Relaxed point defects in SrBaZrTiN4 (P4mm)

Each is one defect in a periodic cell, named by the atoms that it adds and removes. Nearby atoms may have rearranged, and its site needn't be the most stable one. Unless it was free, the lattice is the bulk crystal's, which may come from another functional.

Ti in place of one N atom (Ba8N31Sr8Ti9Zr8, charge -1), loosely relaxed in r2SCAN:
64
Lattice="-8.022 -8.022 0 8.022 -8.022 0 0 -8.022 8.1685" pbc="T T T"
Ba 1.962 -6.068 0.939
Ba -1.892 -14.039 1.017
Ba 2.01 -13.984 1.036
Ba 5.996 -10.012 0.997
Ba 2.016 -9.935 0.972
N -3.965 -12.187 1.11
Ba -5.98 -10.062 1.07
N 0.014 -16.105 1.245
Ba -2.076 -10.045 1.179
Ba -2.126 -5.888 1.18
N 0.084 -11.951 1.279
N 4.072 -7.991 1.334
N -3.964 -7.937 1.285
N -0.031 -3.977 1.287
N 3.972 -11.945 1.404
N -0.064 -7.997 1.363
Zr -3.916 -12.205 3.136
Zr 0.017 -16.053 3.26
Zr 0.074 -11.99 3.295
Zr -4.065 -8.014 3.311
Zr 4.048 -8.012 3.341
Zr 0.004 -3.972 3.3
Zr 3.985 -11.942 3.409
Zr -0.03 -7.987 3.351
N -3.917 -10.142 3.704
N 0.087 -14.041 3.948
N -5.942 -12.181 3.856
N -1.936 -12.061 3.987
N 3.951 -14.006 4.123
N 2.003 -7.983 4.115
N -0.027 -5.973 4.133
N -1.943 -16.023 4.151
N -3.947 -14.076 4.24
N 6.023 -11.959 4.167
N -0.004 -9.996 4.18
N -2.06 -8.002 4.153
N 0.225 -17.983 4.312
N 4.029 -9.959 4.286
N 2.004 -11.989 4.41
Ti -5.756 -10.335 4.471
Ti -2.015 -10.036 4.621
Ti -6.017 -14.043 4.668
Ti -1.949 -14.007 4.679
Ti 2.007 -13.975 4.693
Ti 6.003 -13.984 4.702
Ti -1.952 -17.992 4.786
Ti 1.996 -9.963 4.776
Ti 1.516 -16.542 5.717
N 2.287 -18.14 6.472
N 1.818 -14.71 6.471
N -6.045 -13.988 6.521
N 6.064 -13.987 6.537
N -1.972 -13.824 6.53
N -2.054 -10.084 6.464
Sr 0.028 -20 6.635
N -2.049 -18.04 6.631
Sr -4.17 -16.005 6.609
Sr -3.978 -12.101 6.615
Sr -0.088 -11.893 6.608
Sr 4.131 -11.903 6.644
N 1.968 -9.874 6.611
Sr 0.035 -7.98 6.625
Sr 4.304 -15.992 6.673
Sr -0.725 -15.855 7.091

Ti in place of one N atom (Ba8N31Sr8Ti9Zr8, charge +2, atomic moments summing to 0.8 μB), loosely relaxed in r2SCAN:
64
Lattice="-8.022 -8.022 0 8.022 -8.022 0 0 -8.022 8.1685" pbc="T T T"
Ba 2.028 -6.091 0.944
Ba -1.997 -10.01 1.035
Ba 1.994 -9.922 0.995
Ba -2.094 -6.023 1.049
Ba 1.996 -14.004 1.066
Ba -6.038 -10.058 1.075
N -0.121 -15.984 1.247
Ba -1.914 -13.821 1.194
Ba 6.043 -10.138 1.187
N -0.026 -4.126 1.195
N -4.03 -12.006 1.332
N 3.916 -11.974 1.303
N -4.026 -8.082 1.288
N -0.074 -8 1.343
N 0.063 -11.946 1.394
N 4.037 -7.99 1.373
Zr -0.055 -16.03 3.246
Zr -0.075 -4.152 3.2
Zr -4.035 -12.004 3.33
Zr 3.937 -11.997 3.306
Zr -3.99 -8.035 3.281
Zr -0.034 -8.012 3.345
Zr 0.027 -11.947 3.391
Zr 4.025 -7.994 3.352
N -0.046 -18.106 3.838
N 3.876 -14.064 3.98
N 0.098 -14.037 4.038
N -6.087 -12.15 4.03
N 5.951 -12.057 4.003
N -2.009 -11.973 4.104
N 2.002 -7.994 4.128
N -1.966 -16.022 4.177
N -3.987 -14.003 4.171
N 4.012 -10.004 4.182
N -2.059 -8.014 4.19
N -0.058 -6.046 4.227
N -0.008 -9.975 4.284
N -4.24 -9.947 4.307
N 2.005 -11.996 4.443
Ti 1.774 -18.341 4.554
Ti -2.027 -18.064 4.667
Ti -6.019 -14.058 4.729
Ti -2.014 -13.991 4.715
Ti 5.975 -14.003 4.716
Ti 1.994 -13.937 4.718
Ti -2.033 -9.999 4.798
Ti 2.011 -9.963 4.807
Ti 2.618 -16.49 5.815
N -1.979 -18.112 6.492
N 1.72 -18.059 6.484
N 2.06 -14.693 6.457
N -2.012 -13.971 6.535
N 6.012 -13.812 6.541
N -5.976 -14.031 6.559
N -1.938 -10.102 6.62
N 2.069 -9.88 6.625
Sr -0.043 -20.11 6.672
Sr -4.031 -16.009 6.656
Sr -0.322 -16.021 6.721
Sr -4.032 -12.016 6.673
Sr -0.101 -11.934 6.683
Sr 4.087 -11.883 6.658
Sr 0.212 -7.992 6.66
Sr 4.984 -15.918 7.234

Ti in place of one N atom (Ba8N31Sr8Ti9Zr8, charge +4, atomic moments summing to 0.7 μB), loosely relaxed in r2SCAN:
64
Lattice="-8.022 -8.022 0 8.022 -8.022 0 0 -8.022 8.1685" pbc="T T T"
Ba 2.021 -6.109 0.95
Ba -2.023 -10.009 1.034
Ba 2.015 -9.933 0.96
Ba -2.035 -6.034 1.032
Ba 1.964 -13.994 1.057
Ba -6.062 -10.072 1.058
N -0.209 -16.039 1.2
Ba -1.948 -13.802 1.208
Ba 6.067 -10.255 1.207
N -4.082 -12.022 1.326
N 3.933 -12.037 1.326
N 0.027 -11.907 1.3
N -4.032 -8.027 1.266
N 0.018 -4.14 1.281
N -0.071 -8.019 1.356
N 4.01 -8.021 1.384
Zr -0.105 -16.043 3.193
Zr -3.998 -8.024 3.241
Zr -4.06 -12.017 3.312
Zr 3.954 -12.046 3.313
Zr -0.016 -11.906 3.289
Zr -0.026 -8.022 3.346
Zr 4.023 -8.02 3.35
Zr -0.029 -4.143 3.271
N 0.022 -18.082 3.885
N 0.035 -14.012 3.9
N 5.973 -12.093 4.036
N -2.041 -11.971 4.04
N 3.781 -14.113 4.123
N -4.247 -9.95 4.147
N -1.967 -16.042 4.198
N -3.995 -14.013 4.167
N -6.075 -12.099 4.242
N 4.025 -10.048 4.169
N -2.074 -8.023 4.183
N 2.008 -8.019 4.162
N 1.953 -11.975 4.284
N -0.035 -9.982 4.284
N -0.04 -6.06 4.277
Ti 1.859 -18.259 4.611
Ti 1.875 -13.848 4.63
Ti -2.027 -18.094 4.691
Ti -2.026 -13.992 4.694
Ti -6.006 -14.08 4.782
Ti 6.005 -14.043 4.769
Ti -2.014 -10.018 4.775
Ti 2.018 -9.982 4.791
Ti 2.687 -16.079 5.873
N 1.852 -17.688 6.44
N 1.873 -14.462 6.443
N -1.987 -18.14 6.498
N -1.989 -13.946 6.501
N -5.951 -14.083 6.589
N 6.047 -13.864 6.575
N -1.973 -10.19 6.581
N 2.075 -9.965 6.597
Sr -0.058 -20.119 6.679
Sr -4.036 -16.04 6.671
Sr -0.337 -16.043 6.716
Sr -3.969 -12.096 6.676
Sr -0.065 -11.962 6.682
Sr 4.061 -11.957 6.678
Sr 0.256 -8.018 6.667
Sr 5.196 -16.033 7.399

Ti in place of one N atom (Ba8N31Sr8Ti9Zr8, charge +6, atomic moments summing to 0.5 μB), loosely relaxed in r2SCAN:
64
Lattice="-8.022 -8.022 0 8.022 -8.022 0 0 -8.022 8.1685" pbc="T T T"
Ba -1.871 -14.037 0.976
Ba 1.854 -14.04 0.986
Ba -6.008 -10.103 0.967
Ba 5.988 -10.103 0.968
Ba -2.034 -9.957 0.965
Ba 2.014 -9.951 0.97
N -0.005 -7.57 0.997
N -0.005 -4.463 0.997
N -0.003 -16.147 1.228
N -0.001 -11.932 1.228
Ba -2.569 -6.016 1.197
Ba 2.564 -6.018 1.155
N 3.814 -11.977 1.34
N -4.207 -8.08 1.341
N -3.818 -11.986 1.353
N 4.206 -8.07 1.352
Zr -0.007 -7.849 3.132
Zr -0.008 -4.185 3.131
Zr -0.01 -16.189 3.202
Zr -0.01 -11.89 3.202
Zr -3.888 -12.026 3.339
Zr 3.869 -12.015 3.329
Zr -4.153 -8.04 3.331
Zr 4.134 -8.031 3.338
N -0.009 -18.178 3.904
N -5.998 -12.107 3.907
N 5.971 -12.103 3.911
N -0.01 -9.901 3.904
N -2.051 -7.954 3.911
N 2.025 -7.949 3.908
N -4.02 -10.032 4.145
N 4.002 -10.024 4.145
N -1.861 -15.955 4.248
N 1.843 -15.963 4.238
N -1.861 -12.123 4.247
N 1.843 -12.116 4.238
N -0.016 -6.017 4.172
N 3.89 -14.039 4.326
N -3.917 -14.04 4.365
Ti -2.004 -18.181 4.63
Ti 1.981 -18.183 4.63
Ti -2.004 -9.897 4.631
Ti 1.98 -9.895 4.629
Ti -5.982 -14.039 4.703
Ti 5.955 -14.039 4.698
Ti -2.039 -14.039 4.902
Ti 2.014 -14.039 4.887
N -1.968 -18.246 6.429
N 1.957 -18.242 6.43
Sr -0.011 -16.461 6.406
Sr -0.012 -11.617 6.406
N -1.968 -9.831 6.431
N 1.956 -9.837 6.429
N -6.002 -14.038 6.506
N 5.953 -14.039 6.501
Sr -0.015 -20.149 6.62
Sr -4.124 -16.091 6.645
Sr 4.098 -16.108 6.628
Sr -4.124 -11.989 6.644
Sr 4.099 -11.97 6.63
Sr -0.014 -7.929 6.619
N 1.55 -14.038 6.746
N -1.612 -14.039 6.766
Ti -0.02 -14.039 8.01

Ti in place of one Ba atom (Ba7N32Sr8Ti9Zr8, charge +2), loosely relaxed in r2SCAN:
64
Lattice="-8.022 -8.022 0 8.022 -8.022 0 0 -8.022 8.1685" pbc="T T T"
Ti 1.495 -14.039 0.688
Ba 1.961 -6.024 1.038
Ba -2.129 -14.037 1.051
Ba 5.985 -10.054 1.085
Ba -6.02 -10.02 1.065
Ba -2.043 -9.999 1.082
Ba 2.001 -10.03 1.056
Ba -2.065 -6.016 1.062
N 0.428 -15.534 1.183
N 0.429 -12.543 1.184
N 4.056 -11.972 1.274
N -3.971 -8.078 1.271
N 0.009 -8.034 1.342
N 0.015 -4.003 1.342
N -4.028 -12.034 1.366
N 3.998 -8.023 1.369
Zr 0.101 -15.927 3.281
Zr 0.1 -12.151 3.282
Zr 3.996 -12.049 3.292
Zr -4.03 -8.006 3.29
Zr 0.002 -8.024 3.336
Zr 0.002 -4.01 3.336
Zr -4.039 -12.055 3.374
Zr 3.985 -8.002 3.377
N 0.022 -17.989 4.012
N -1.959 -15.996 4.009
N -1.962 -12.082 4.007
N 0.021 -10.089 4.014
N 6.013 -12.014 4.143
N -4.016 -10.035 4.142
N 4.006 -10.021 4.147
N -2.012 -8.042 4.14
N 2.011 -16.034 4.195
N 0.035 -14.039 4.241
N 4.032 -14.039 4.158
N 2.012 -12.043 4.192
N -6.045 -12.067 4.31
N 1.977 -7.991 4.309
N 0.021 -6.017 4.284
N -4.065 -14.039 4.35
Ti -1.999 -18.014 4.702
Ti -2 -10.065 4.7
Ti 1.993 -18.045 4.757
Ti -2.023 -14.039 4.763
Ti 2.055 -14.039 4.775
Ti 6 -14.039 4.762
Ti 1.992 -10.034 4.76
Ti -6.08 -14.041 4.908
N -1.961 -18.007 6.526
N -1.966 -10.071 6.525
Sr -0.05 -20.036 6.626
N 1.972 -18.011 6.571
Sr 3.993 -16.056 6.632
N -1.976 -14.038 6.573
N 2.08 -14.036 6.584
N 5.962 -14.041 6.576
Sr 3.997 -12.023 6.631
N 1.972 -10.067 6.575
Sr -0.052 -8.044 6.622
Sr -4.075 -16.042 6.74
Sr -0.001 -16.021 6.675
Sr -0.004 -12.059 6.669
Sr -4.07 -12.035 6.739
N -6.193 -14.042 6.907

Ti in place of one Sr atom (Ba8N32Sr7Ti9Zr8, charge +2), loosely relaxed in r2SCAN:
64
Lattice="-8.022 -8.022 0 8.022 -8.022 0 0 -8.022 8.1685" pbc="T T T"
N -0.002 -7.796 0.782
Ba -1.935 -14.064 1.044
Ba 1.932 -14.065 1.045
Ba -2.014 -10.004 1.02
Ba 2.012 -10.004 1.031
Ba -5.983 -10.019 1.061
Ba 5.991 -10.022 1.056
Ba -2.123 -5.898 1.122
Ba 2.131 -5.9 1.119
N 0.01 -16.129 1.311
N 0.015 -11.967 1.332
N -4.003 -7.983 1.322
N 4.025 -7.978 1.319
N 0.009 -3.988 1.298
N -3.898 -12.039 1.365
N 3.913 -12.031 1.363
Zr -0.001 -7.964 3.189
Zr 0.007 -16.132 3.318
Zr 0.005 -12.009 3.331
Zr -4.012 -8.016 3.321
Zr 4.017 -8.013 3.318
Zr 0 -4.021 3.299
Zr -3.929 -12.056 3.375
Zr 3.934 -12.054 3.375
N 0.013 -14.084 4.005
N 0.006 -9.948 4.035
N -1.962 -7.998 4.026
N 1.961 -7.987 4.006
N -1.995 -16.062 4.12
N 2.005 -16.071 4.141
N -5.978 -12.062 4.104
N 5.977 -12.051 4.117
N -0.005 -6.051 4.054
N 0.004 -18.113 4.201
N -3.968 -10.035 4.155
N 3.979 -10.026 4.151
N -3.934 -14.067 4.319
N 3.942 -14.067 4.297
N -1.935 -12.076 4.315
N 1.947 -12.067 4.329
Ti -6.002 -14.039 4.74
Ti 5.998 -14.036 4.74
Ti -1.987 -10.01 4.736
Ti 1.987 -10.007 4.734
Ti -2.007 -18.067 4.752
Ti 2.006 -18.072 4.753
Ti 1.875 -14.151 4.785
Ti -1.88 -14.149 4.782
N -6.04 -14.049 6.548
N 6.058 -14.033 6.548
N 1.995 -9.95 6.549
N -2.11 -18.153 6.561
N 2.131 -18.161 6.56
Sr -4.097 -11.997 6.631
Sr 4.091 -11.978 6.627
N -1.98 -9.956 6.55
Sr -0.009 -19.978 6.661
Sr -3.992 -16.082 6.679
Sr 3.984 -16.102 6.678
N -1.552 -14.376 6.66
N 1.537 -14.39 6.662
Sr -0.007 -11.945 6.698
Sr -0.003 -8.002 6.653
Ti -0.009 -15.498 7.096

Ti in place of one Sr atom (Ba8N32Sr7Ti9Zr8, charge +1, atomic moments summing to 0.8 μB), loosely relaxed in r2SCAN:
64
Lattice="-8.022 -8.022 0 8.022 -8.022 0 0 -8.022 8.1685" pbc="T T T"
N 0.002 -7.84 0.95
Ba -1.95 -14.062 1.041
Ba 1.943 -14.061 1.04
Ba -2.002 -9.999 0.991
Ba 1.995 -10.002 0.987
Ba -5.994 -10.009 1.062
Ba 5.988 -10.008 1.068
Ba -2.11 -5.889 1.164
Ba 2.109 -5.882 1.165
N 0.007 -16.124 1.348
N 0.011 -11.989 1.322
N 3.924 -12.046 1.343
N -4.002 -7.983 1.309
N 4.013 -7.975 1.309
N 0.004 -3.958 1.301
N -3.91 -12.051 1.352
Zr 0.001 -7.971 3.181
Zr 3.927 -12.055 3.349
Zr 0.004 -12.017 3.323
Zr -4.008 -8.02 3.312
Zr 4.015 -8.019 3.312
Zr 0.002 -4.011 3.301
Zr 0.005 -16.149 3.364
Zr -3.917 -12.055 3.358
N 0.007 -14.092 4.035
N 0.008 -9.963 4.034
N -1.964 -7.997 4.034
N 1.969 -7.991 4.028
N -2.013 -16.076 4.135
N 2.019 -16.084 4.138
N -5.969 -12.065 4.076
N 5.97 -12.065 4.082
N -3.958 -10.037 4.131
N 3.966 -10.036 4.116
N 0.001 -6.04 4.072
N 0 -18.132 4.241
N -3.94 -14.064 4.288
N 3.947 -14.067 4.278
N -1.935 -12.066 4.302
N 1.947 -12.071 4.305
Ti -6.002 -14.04 4.728
Ti 6 -14.04 4.731
Ti -1.982 -10.01 4.724
Ti 1.983 -10.008 4.719
Ti -2.033 -18.092 4.752
Ti 2.03 -18.093 4.753
Ti -1.893 -14.149 4.788
Ti 1.896 -14.143 4.788
N -2.199 -18.226 6.544
N 2.211 -18.224 6.544
N -6.035 -14.05 6.539
N 6.058 -14.044 6.541
N -1.968 -9.96 6.543
N 1.99 -9.959 6.537
Sr -0.011 -19.969 6.646
Sr -4.047 -12.04 6.628
Sr 4.037 -12.03 6.623
Sr -0.002 -8.004 6.638
Sr -3.979 -16.083 6.664
Sr 3.965 -16.094 6.664
N -1.642 -14.299 6.657
N 1.654 -14.3 6.659
Sr -0.003 -11.919 6.697
Ti 0.007 -15.298 7.221

Zr in place of one Ba atom (Ba17N72Sr18Ti18Zr19, charge +2), loosely relaxed in r2SCAN:
144
Lattice="0 12.0329 -8.1685 12.0329 0 -8.1685 -12.0329 0 -8.1685" pbc="T T T"
Zr 0.007 8.017 -21.215
N 0.032 10.073 -20.518
N -1.997 8.034 -20.36
N 2.005 8.016 -20.357
N -4 10.038 -20.364
N 0.004 6.013 -20.327
Ti 2.007 10.025 -19.802
Ti -1.976 10.057 -19.829
N 2.008 10.014 -17.982
N -1.947 10.089 -18.013
N 5.958 10.084 -18.015
N -2.008 6.019 -17.927
N 2.006 6.065 -17.91
Sr -4.015 8.027 -17.899
Sr 0.01 8.02 -17.859
Sr 4.003 8.019 -17.862
N -6.013 10.026 -17.932
Sr 0.015 3.997 -17.823
Zr 1.997 2.014 -15.532
Ba -1.996 2.01 -15.274
Ba -6.044 5.991 -15.325
Ba 2.008 6.012 -15.274
Ba 6.048 6.043 -15.263
Ba -2.043 6.052 -15.26
Ba -10.024 10.035 -15.276
Ba -5.989 9.999 -15.263
Ba 1.999 10.048 -15.314
Ba 9.999 9.994 -15.265
Ba -1.976 10.061 -15.323
Ba 5.992 10.061 -15.321
N 0.398 0.393 -15.093
N 0.429 3.585 -15.096
N 3.613 3.608 -15.094
N -4.005 4.019 -15.062
N -8.014 8.028 -15.057
N -4.01 8.024 -15.053
N -0.007 8.014 -15.062
N 4.018 8.016 -15.057
N -4.019 12.026 -15.058
N 8.034 12.031 -15.057
N 8.021 8.021 -15.047
Zr 0.102 0.1 -13.077
Zr 3.908 0.103 -13.076
Zr 0.106 3.905 -13.08
Zr 3.911 3.91 -13.078
Zr -4.013 4.003 -13.054
Zr 0.009 8.026 -13.055
Zr -4.014 0.008 -13.048
Zr -8.034 4 -12.957
Zr 8.027 4.004 -13.047
Zr -8.03 8.019 -13.05
Zr -4.011 8.024 -13.031
Zr 4.004 8.026 -13.049
Zr 8.023 8.022 -13.026
N -1.96 0.034 -12.35
N -1.957 3.976 -12.364
N 0.036 5.968 -12.364
N 3.977 5.971 -12.352
N 5.971 3.978 -12.349
N -8.053 10.072 -12.348
N -6.019 0.006 -12.164
N -4.017 2.007 -12.19
N 8.028 2.005 -12.189
N -6.019 4.006 -12.166
N 10.03 4.007 -12.16
N -8.026 6.014 -12.163
N -3.998 6.007 -12.203
N 8.01 6.008 -12.193
N -6.024 8.032 -12.198
N -1.994 8.009 -12.203
N 2.005 8.027 -12.191
N 6.007 8.012 -12.197
N -4.021 10.036 -12.197
N 0.005 10.03 -12.168
N 4.006 10.031 -12.165
N 2.005 0.024 -12.08
N 0.026 2.006 -12.081
N 3.988 2.007 -12.081
N 2.006 3.986 -12.083
N -8.055 2.007 -12.024
N -10.029 3.979 -12.027
Ti -1.975 5.987 -11.669
Ti 5.987 5.987 -11.662
Ti -6.046 10.058 -11.663
Ti -6.007 2.007 -11.56
Ti -2.007 2.006 -11.637
Ti 6.02 2.005 -11.634
Ti -10.027 6.025 -11.558
Ti -6.021 6.011 -11.591
Ti 2.006 6.019 -11.637
Ti 10.033 6.011 -11.585
Ti -1.998 10.033 -11.591
Ti 2.005 10.019 -11.559
Ti 6.011 10.035 -11.59
Ti 2.007 2.005 -11.514
N -1.943 5.953 -9.853
N -2.019 2.011 -9.817
N 6.031 2.004 -9.814
N -6.008 6.021 -9.765
N 2.002 6.031 -9.817
N 5.955 5.959 -9.846
N -2.006 10.022 -9.765
Sr -8.04 0.018 -9.65
Sr -4.014 0.01 -9.696
Sr 0.017 0.017 -9.721
Sr 3.996 0.019 -9.724
Sr 8.024 0.009 -9.693
N -5.966 2.007 -9.744
N 2.006 2.007 -9.699
N 9.977 2.003 -9.742
Sr -8.033 3.999 -9.655
Sr -4.016 4.005 -9.695
Sr 0.021 3.993 -9.722
Sr 3.993 3.993 -9.721
Sr 8.026 4.005 -9.69
Sr -4.011 8.025 -9.733
Sr 0.008 8.026 -9.695
Sr 4.004 8.028 -9.696
N 2.003 9.975 -9.744
N -10.028 2.009 -9.492
Ba -1.976 5.991 -7.158
Ba -6.02 2.008 -7.108
Ba -1.988 2.003 -7.148
Ba 2.005 2.008 -7.081
Ba 5.995 2.007 -7.147
Ba 2.002 5.997 -7.147
N -8.425 0.409 -6.92
N -4.014 4.02 -6.886
N -0.006 8.029 -6.885
N 0.012 0.015 -6.792
N 4 0.011 -6.79
N 0.009 4 -6.792
N 4 4.003 -6.791
Zr -4.007 0.008 -4.881
Zr 0.013 0.013 -4.79
Zr 3.999 0.013 -4.787
Zr 0.01 4.001 -4.791
N -6.061 0.031 -4.181
N -2.002 0.004 -3.996
N 2.005 0.034 -3.856
N 0.032 2.007 -3.858
Ti -2.014 2.006 -3.389
Ti 2.005 2.007 -3.271
Sr 0.014 0.014 -1.486

Sr in place of one Zr atom (Ba18N72Sr19Ti18Zr17, charge -2), relaxed in r2SCAN:
144
Lattice="0 12.0329 -8.1685 12.0329 0 -8.1685 -12.0329 0 -8.1685" pbc="T T T"
N 0.002 12.032 -23.742
Zr 0.001 8.03 -21.104
N 0.001 6.01 -20.297
N -2.027 7.994 -20.312
N 2.029 7.995 -20.313
N -4.037 10.005 -20.312
N 4.04 10.005 -20.313
N 0.001 9.912 -20.059
Ti -2.013 10.019 -19.654
Ti 2.013 10.02 -19.655
Sr -0.001 4 -17.86
N -2.008 5.984 -17.908
N 2.01 5.985 -17.908
N -6.046 10.023 -17.908
N 6.049 10.023 -17.908
Sr -4.015 8.018 -17.814
Sr -0.001 8.038 -17.816
Sr 4.014 8.017 -17.814
N -2.077 9.955 -17.835
N 2.079 9.956 -17.836
Ba -1.967 1.969 -15.328
Ba 1.965 1.967 -15.329
Ba -6.015 6.017 -15.262
Ba -2.003 5.988 -15.252
Ba 2.003 5.987 -15.252
Ba 6.014 6.015 -15.262
Ba -6.047 10.033 -15.252
Ba 6.048 10.035 -15.252
Ba -10.064 10.066 -15.328
Ba 10.063 10.064 -15.328
Ba -2.004 10.026 -15.226
Ba 2.004 10.027 -15.228
N -4.02 4.019 -15.003
N 0 3.97 -14.955
N 4.021 4.02 -15.003
N -8.011 8.012 -15.003
N -4.026 8.008 -15.017
N 0.001 8 -15.011
N 4.027 8.009 -15.017
N 8.012 8.012 -15.003
Sr 0 0 -13.144
Zr -8.007 4.025 -13.01
Zr -4.009 4.009 -12.994
Zr 4.011 4.01 -12.994
Zr 8.009 4.025 -13.011
Zr -8.023 8.024 -12.994
Zr -4.024 8.008 -13.011
Zr 0.001 8.01 -13.008
Zr 4.026 8.007 -13.01
Zr 8.024 8.024 -12.994
Zr -4.002 0 -12.935
Zr 4.004 0 -12.936
Zr 0.001 4.003 -12.936
N -8.012 2.014 -12.2
N 8.015 2.014 -12.201
N -10.018 4.019 -12.2
N 10.02 4.019 -12.201
N -2.013 8.014 -12.201
N 2.015 8.013 -12.2
N -4.018 10.019 -12.201
N 0.001 10.014 -12.173
N 4.021 10.019 -12.201
N -6.021 0 -12.129
N 6.024 0 -12.13
N -4.037 2.028 -12.144
N 4.04 2.028 -12.145
N -6.018 4.019 -12.143
N -2.027 4.039 -12.144
N 2.029 4.038 -12.145
N 6.021 4.019 -12.144
N -8.012 6.014 -12.144
N -4.018 6.02 -12.144
N 0.001 6.022 -12.129
N 4.021 6.019 -12.143
N 8.015 6.013 -12.144
N -6.012 8.014 -12.144
N 6.015 8.013 -12.144
N -2.12 0 -11.888
N 2.122 0 -11.892
N 0.001 2.121 -11.89
Ti -6.016 2.014 -11.562
Ti 6.018 2.014 -11.563
Ti -10.018 6.016 -11.562
Ti -6.016 6.017 -11.557
Ti -2.013 6.017 -11.562
Ti 2.015 6.017 -11.562
Ti 6.017 6.016 -11.557
Ti 10.019 6.016 -11.562
Ti -6.015 10.019 -11.563
Ti -2.026 10.007 -11.606
Ti 2.027 10.006 -11.606
Ti 6.017 10.019 -11.562
Ti -2.013 2.013 -11.485
Ti 2.013 2.013 -11.487
Sr -0.001 0 -9.794
N -9.963 2.069 -9.797
N 9.966 2.067 -9.797
N -2.066 9.966 -9.797
N 2.069 9.965 -9.797
Sr -8.033 -0.001 -9.691
Sr 8.03 -0.001 -9.692
N -6.047 2.01 -9.739
N 6.05 2.01 -9.74
N -2.076 2.078 -9.666
N 2.079 2.077 -9.668
Sr -8.019 4.016 -9.666
Sr 8.018 4.015 -9.667
N -6.014 6.017 -9.736
N -2.009 6.049 -9.74
N 2.011 6.047 -9.74
N 6.018 6.016 -9.736
Sr -4.015 8.019 -9.667
Sr -0.001 8.031 -9.692
Sr 4.014 8.019 -9.666
Sr -3.997 0.001 -9.648
Sr 3.995 0.001 -9.648
Sr -4.015 4.014 -9.645
Sr -0.001 3.996 -9.648
Sr 4.014 4.015 -9.646
Ba -6.044 2.001 -7.083
Ba -2.006 2.006 -7.057
Ba 2.006 2.005 -7.06
Ba 6.045 1.998 -7.084
Ba -1.999 6.045 -7.084
Ba 2 6.047 -7.083
N -8.064 0.001 -6.787
N -4.03 0 -6.844
N 0 0.001 -6.824
N 4.031 0 -6.843
N 8.067 0.001 -6.785
N -4.026 4.027 -6.848
N 0.001 4.031 -6.843
N 4.027 4.026 -6.848
N 0 8.066 -6.786
Zr -4.022 0 -4.841
Zr 0.001 0 -4.827
Zr 4.024 0 -4.839
Zr 0.001 4.023 -4.839
N -2.017 0 -4.006
N 2.02 0 -4.005
N 0.001 2.019 -4.005
Ti -2.026 2.026 -3.437
Ti 2.027 2.027 -3.437
Sr 0 0.002 -1.625
